Relaxed structures: P-3m1 Nd2O2Se(0001) on I4/mmm Li2CN2(101)

5 cells of Nd2O2Se(0001) on 4 of Li2CN2(101), with [1-100] along [1-3-1]; the film is strained by +4.5% and −4.6% in the plane and +0.3% along its normal. The learned potential PET-MAD placed the film on the substrate, for up to three pairs of terminations. DFT then relaxed up to 6 Å on each side of the interface, with the rest of the substrate held and the rest of the film rigid, and the same atoms of each slab alone.

The interface (24 C, 48 Li, 48 N, 30 Nd, 30 O and 15 Se atoms), relaxed in r2SCAN+rVV10:
195
Lattice="5.4528 4.7268 0 -3.6352 9.4536 0 0 0 53.76" pbc="T T F"
Li 1.818 4.276 6.967
Li 0 9.003 6.967
Li 3.635 9.003 6.967
Li 1.818 13.73 6.967
N 0.003 3.525 7.258
N 3.638 3.525 7.258
N -1.815 8.252 7.258
N 1.82 8.252 7.258
C 0.001 2.38 7.685
C -1.817 7.107 7.685
C 1.819 7.107 7.685
C 0.001 11.834 7.685
N 0 1.229 8.119
N -1.818 5.955 8.119
N 1.818 5.955 8.119
N 0 10.682 8.119
Li 0.001 5.126 8.521
Li 3.636 5.126 8.521
Li -1.817 9.853 8.521
Li 1.818 9.853 8.521
Li -0.003 1.141 10.181
Li -1.82 5.868 10.181
Li 1.815 5.868 10.181
Li -0.003 10.595 10.181
N -0.001 4.997 10.572
N 3.634 4.997 10.572
N -1.819 9.723 10.572
N 1.816 9.723 10.572
C -0.001 3.862 11.033
C 3.634 3.862 11.033
C -1.819 8.589 11.033
C 1.817 8.589 11.033
N 0 2.727 11.494
N -1.818 7.453 11.494
N 1.818 7.453 11.494
N 0 12.18 11.494
Li 1.818 1.848 11.86
Li 0 6.575 11.86
Li 3.635 6.575 11.86
Li 1.818 11.302 11.86
Li 0 2.547 13.538
Li -1.818 7.274 13.538
Li 1.818 7.274 13.538
Li 0 12.001 13.538
N 1.818 1.669 13.903
N 0 6.396 13.903
N 3.635 6.396 13.903
N 1.818 11.123 13.903
C 0 5.26 14.377
C 3.635 5.26 14.377
C -1.818 9.987 14.377
C 1.818 9.987 14.377
N 0 4.124 14.85
N 3.635 4.124 14.85
N -1.818 8.851 14.85
N 1.818 8.851 14.85
Li 1.818 3.246 15.215
Li 0 7.973 15.215
Li 3.635 7.973 15.215
Li 1.818 12.7 15.215
Li 0 3.945 16.893
Li 3.635 3.945 16.893
Li -1.818 8.672 16.893
Li 1.818 8.672 16.893
N 1.818 3.067 17.259
N 0 7.794 17.259
N 3.635 7.794 17.259
N 1.818 12.52 17.259
C 1.818 1.931 17.732
C 0 6.658 17.732
C 3.635 6.658 17.732
C 1.818 11.385 17.732
N 0 5.522 18.205
N 3.635 5.522 18.205
N -1.818 10.249 18.205
N 1.818 10.249 18.205
Li 1.818 4.644 18.571
Li 0 9.371 18.571
Li 3.635 9.371 18.571
Li 1.818 14.098 18.571
Li 0 5.343 20.249
Li 3.635 5.343 20.249
Li -1.818 10.07 20.249
Li 1.818 10.07 20.249
N 1.825 4.462 20.635
N -0.012 9.193 20.587
N 3.63 9.183 20.59
N 1.828 13.936 20.659
C -0.025 8.059 21.05
C 1.847 3.343 21.145
C 3.665 8.065 21.093
C 1.786 12.782 21.082
N -0.034 6.924 21.517
N 1.747 11.63 21.502
N 3.696 6.943 21.597
N 1.865 2.224 21.655
Li -1.858 6.07 21.835
Li 1.826 6.119 21.868
Li 0.061 1.355 22.002
Li -0.032 10.685 21.954
Li 1.724 11.371 23.515
Li -0.099 6.755 23.55
Li 3.668 6.853 23.659
Li 1.996 2.079 23.801
N -1.872 5.737 23.794
N 1.791 6.009 23.859
N 0.023 10.343 24.014
N 0.089 1.34 24.198
C -3.467 9.562 24.321
C 1.88 4.92 24.406
C 3.549 9.42 24.422
N 2.011 13.079 24.46
C -0.111 9.252 24.553
N 1.978 3.841 24.995
N -0.222 8.134 25.08
N 3.527 8.368 25.068
Li -2.066 7.143 25.243
Li 0.095 3.052 25.313
Li 1.696 7.432 25.303
Li 3.91 3.72 25.356
O -2.307 6.235 27.015
O 4.199 4.133 27.147
O 1.716 6.979 27.119
O 0.183 3.165 27.186
O -0.862 9.99 27.305
Nd 3.496 8.62 27.636
Nd 1.994 4.74 27.679
Nd -0.454 7.735 27.669
Nd 0.572 0.976 27.78
Nd 0.957 11.404 27.841
Se -0.167 5.439 29.718
Se 3.825 6.371 29.743
Se 2.378 2.608 29.796
Se -2.684 8.25 29.782
Se 1.338 9.194 29.764
Nd 0.197 3.211 31.782
Nd 4.201 4.159 31.788
Nd 1.659 6.981 31.787
Nd -0.885 9.829 31.795
Nd 3.118 10.77 31.793
O 0.535 0.959 32.396
O 1.99 4.74 32.396
O -0.555 7.576 32.396
O 3.444 8.522 32.396
O 0.899 11.358 32.396
O 0.238 3.25 34.16
O 4.237 4.196 34.16
O -2.307 6.087 34.16
O 1.692 7.032 34.16
O -0.853 9.868 34.16
Nd 0.562 0.995 34.765
Nd 2.016 4.776 34.765
Nd -0.528 7.612 34.765
Nd 3.47 8.558 34.765
Nd 0.926 11.394 34.765
Se 2.385 2.577 36.799
Se -0.16 5.413 36.799
Se 3.839 6.359 36.799
Se -2.705 8.25 36.799
Se 1.294 9.195 36.799
Nd 0.208 3.214 38.834
Nd 4.207 4.159 38.834
Nd 1.662 6.995 38.834
Nd -0.882 9.831 38.834
Nd 3.116 10.777 38.834
O 0.535 0.959 39.439
O 1.99 4.74 39.439
O -0.555 7.576 39.439
O 3.444 8.522 39.439
O 0.899 11.358 39.439
O 0.238 3.25 41.203
O 4.237 4.196 41.203
O -2.307 6.087 41.203
O 1.692 7.032 41.203
O -0.853 9.868 41.203
Nd 0.562 0.995 41.808
Nd 2.016 4.776 41.808
Nd -0.528 7.612 41.808
Nd 3.47 8.558 41.808
Nd 0.926 11.394 41.808
Se 2.368 2.55 43.915
Se -0.176 5.387 43.915
Se 3.823 6.332 43.915
Se -2.721 8.223 43.915
Se 1.278 9.168 43.915
Nd 0.175 3.163 46.023
Nd 4.174 4.108 46.023
Nd 1.629 6.944 46.023
Nd -0.915 9.78 46.023
Nd 3.083 10.726 46.023
O 0.532 0.948 46.6
O 1.986 4.729 46.6
O -0.558 7.566 46.6
O 3.44 8.511 46.6
O 0.896 11.347 46.6

The strained slab of P-3m1 Nd2O2Se(0001) alone (30 Nd, 30 O and 15 Se atoms), relaxed in r2SCAN+rVV10:
75
Lattice="5.4528 4.7268 0 -3.6352 9.4536 0 0 0 33.6" pbc="T T F"
O 0.199 3.196 7.166
O 4.198 4.142 7.166
O 1.653 6.977 7.166
O -0.891 9.814 7.166
O 3.107 10.759 7.166
Nd 0.562 0.978 7.748
Nd 2.016 4.759 7.748
Nd -0.529 7.596 7.748
Nd 3.47 8.541 7.748
Nd 0.925 11.377 7.748
Se 2.365 2.536 9.784
Se -0.18 5.372 9.784
Se 3.819 6.317 9.784
Se -2.724 8.208 9.784
Se 1.274 9.153 9.784
Nd 0.177 3.154 11.815
Nd 4.176 4.099 11.815
Nd 1.631 6.935 11.815
Nd -0.914 9.771 11.815
Nd 3.085 10.717 11.815
O 0.508 0.903 12.422
O 1.962 4.684 12.422
O -0.583 7.52 12.422
O 3.416 8.466 12.422
O 0.872 11.302 12.422
O 0.21 3.194 14.186
O 4.209 4.14 14.186
O 1.664 6.976 14.186
O -0.88 9.812 14.186
O 3.118 10.757 14.186
Nd 0.535 0.939 14.791
Nd 1.989 4.72 14.791
Nd -0.556 7.556 14.791
Nd 3.443 8.502 14.791
Nd 0.898 11.338 14.791
Se 2.357 2.521 16.825
Se -0.187 5.357 16.825
Se 3.811 6.303 16.825
Se -2.732 8.193 16.825
Se 1.267 9.139 16.825
Nd 0.181 3.158 18.86
Nd 4.179 4.103 18.86
Nd 1.635 6.939 18.86
Nd -0.91 9.775 18.86
Nd 3.089 10.721 18.86
O 0.508 0.903 19.465
O 1.962 4.684 19.465
O -0.583 7.52 19.465
O 3.416 8.466 19.465
O 0.872 11.302 19.465
O 0.21 3.194 21.229
O 4.209 4.14 21.229
O 1.664 6.976 21.229
O -0.88 9.812 21.229
O 3.118 10.757 21.229
Nd 0.535 0.939 21.834
Nd 1.989 4.72 21.834
Nd -0.556 7.556 21.834
Nd 3.443 8.502 21.834
Nd 0.898 11.338 21.834
Se 2.341 2.494 23.941
Se -0.204 5.331 23.941
Se 3.795 6.276 23.941
Se -2.748 8.167 23.941
Se 1.251 9.112 23.941
Nd 0.148 3.107 26.048
Nd 4.147 4.052 26.048
Nd 1.602 6.888 26.048
Nd -0.943 9.724 26.048
Nd 3.056 10.67 26.048
O 0.505 0.892 26.626
O 1.959 4.673 26.626
O -0.586 7.509 26.626
O 3.413 8.455 26.626
O 0.868 11.291 26.626
